Relaxed structures: Im-3m Nb(110) on Fd-3m CoAl2O4(110)

6 cells of Nb(110) on 1 of CoAl2O4(110), with [1-1-1] along [1-10]; the film is strained by +0.0% and +0.0% in the plane and +0.1% along its normal. The learned potential PET-MAD placed the film on the substrate, for up to three pairs of terminations. DFT then relaxed up to 6 Å on each side of the interface, with the rest of the substrate held and the rest of the film rigid, and the same atoms of each slab alone.

The interface (Al28Co14Nb30O56), relaxed in r2SCAN+rVV10:
128
Lattice="5.7049 0 0 0 8.0679 0 0 0 44.8" pbc="T T F"
O 2.859 3.457 7.035
O 2.854 6.868 7.515
Al 2.854 5.051 7.561
Co 2.853 2.072 8.338
O 1.371 0.87 8.786
O 4.334 0.868 8.787
O 1.527 5.236 8.79
O 4.176 5.238 8.793
Co 5.703 4.154 8.922
Al 1.568 7.185 8.857
Al 4.139 7.184 8.86
O 0.001 7.143 9.847
Al 0 1.057 9.986
O 2.852 6.906 10.137
O 0 2.91 10.292
O 2.853 3.168 10.291
Al 2.852 5.024 10.254
Co 2.852 0.091 11.638
O 1.244 1.122 11.572
O 4.46 1.121 11.571
Al 1.44 2.994 11.564
Al 4.265 2.995 11.564
O 1.56 4.929 11.598
O 4.144 4.93 11.599
Co 0 6.098 11.559
O 0 2.91 12.833
O 2.852 3.141 12.833
Al 0 1.008 12.996
Al 2.852 5.042 12.996
O 2.852 6.944 13.16
O 0 7.175 13.16
O 1.263 0.893 14.423
O 4.442 0.893 14.423
Co 2.852 2.017 14.423
Co 0 4.034 14.423
O 1.59 5.158 14.423
O 4.115 5.158 14.423
Al 1.426 7.059 14.423
Al 4.279 7.059 14.423
O 2.852 6.944 15.685
O 0 7.175 15.685
Al 0 1.008 15.849
Al 2.852 5.042 15.849
O 0 2.91 16.012
O 2.852 3.141 16.012
Co 2.852 0 17.275
O 1.263 1.124 17.275
O 4.442 1.124 17.275
Al 1.426 3.025 17.275
Al 4.279 3.025 17.275
O 1.59 4.927 17.275
O 4.115 4.927 17.275
Co 0 6.051 17.275
O 0 2.91 18.538
O 2.852 3.141 18.538
Al 0 1.008 18.701
Al 2.852 5.042 18.701
O 2.852 6.944 18.865
O 0 7.175 18.865
O 1.263 0.893 20.128
O 4.442 0.893 20.128
Co 2.852 2.017 20.128
Co 0 4.034 20.128
O 1.59 5.158 20.128
O 4.115 5.158 20.128
Al 1.426 7.059 20.128
Al 4.279 7.059 20.128
O 2.852 6.944 21.39
O 0 7.175 21.39
Al 0 1.008 21.554
Al 2.852 5.042 21.554
O 0 2.91 21.717
O 2.852 3.141 21.717
Co 2.853 0.064 22.932
O 1.575 4.943 22.924
O 4.125 4.946 22.922
O 1.252 1.139 23.029
O 4.46 1.136 23.03
Al 1.405 3.036 23
Al 4.305 3.036 23.004
Co 5.703 6.077 22.996
O 2.857 3.173 24.211
O 0.01 2.944 24.334
Al 2.845 5.098 24.261
Al 0.014 1.077 24.542
O 2.827 6.989 24.521
O 0.009 7.189 24.612
Co 2.833 1.832 25.585
O 4.139 5.183 25.624
O 1.602 5.152 25.674
Al 4.253 7.075 25.718
Al 1.429 7.023 25.82
O 4.443 0.834 25.938
O 1.256 0.79 25.974
Co 5.682 3.986 26.326
Al 2.907 4.63 26.808
O 2.981 7.073 27.095
O 2.689 2.847 27.24
Nb 0.106 0.815 28.085
Nb 3.11 0.848 28.371
Nb 4.937 6.164 28.559
Nb 1.206 3.462 28.715
Nb 4.155 3.48 28.783
Nb 1.984 6.184 28.777
Nb 1.131 7.609 30.827
Nb 4.011 7.586 30.807
Nb 2.085 2.144 30.896
Nb 4.965 2.127 30.852
Nb 0.186 4.898 30.956
Nb 3.047 4.874 30.983
Nb 0.186 0.85 33.179
Nb 3.039 0.85 33.179
Nb 1.137 3.539 33.179
Nb 3.99 3.539 33.179
Nb 2.088 6.228 33.179
Nb 4.94 6.228 33.179
Nb 2.089 2.196 35.525
Nb 4.941 2.196 35.525
Nb 0.187 4.885 35.525
Nb 3.04 4.885 35.525
Nb 1.138 7.574 35.525
Nb 3.991 7.574 35.525
Nb 0.188 0.851 37.751
Nb 3.041 0.851 37.751
Nb 1.139 3.54 37.751
Nb 3.991 3.54 37.751
Nb 2.09 6.229 37.751
Nb 4.942 6.229 37.751

The strained slab of Im-3m Nb(110) alone (Nb30), relaxed in r2SCAN+rVV10:
30
Lattice="5.7049 0 0 0 8.0679 0 0 0 22.4" pbc="T T F"
Nb 0.188 0.866 6.657
Nb 3.041 0.866 6.657
Nb 1.139 3.556 6.657
Nb 3.991 3.556 6.657
Nb 2.09 6.245 6.657
Nb 4.942 6.245 6.657
Nb 2.09 2.211 8.887
Nb 4.942 2.211 8.887
Nb 0.188 4.9 8.887
Nb 3.041 4.9 8.887
Nb 1.139 7.589 8.887
Nb 3.991 7.589 8.887
Nb 0.188 0.866 11.198
Nb 3.04 0.866 11.198
Nb 1.139 3.555 11.198
Nb 3.991 3.555 11.198
Nb 2.09 6.245 11.198
Nb 4.942 6.245 11.198
Nb 2.091 2.212 13.543
Nb 4.943 2.212 13.543
Nb 0.189 4.901 13.543
Nb 3.042 4.901 13.543
Nb 1.14 7.591 13.543
Nb 3.992 7.591 13.543
Nb 0.19 0.867 15.769
Nb 3.042 0.867 15.769
Nb 1.14 3.556 15.769
Nb 3.993 3.556 15.769
Nb 2.091 6.246 15.769
Nb 4.944 6.246 15.769
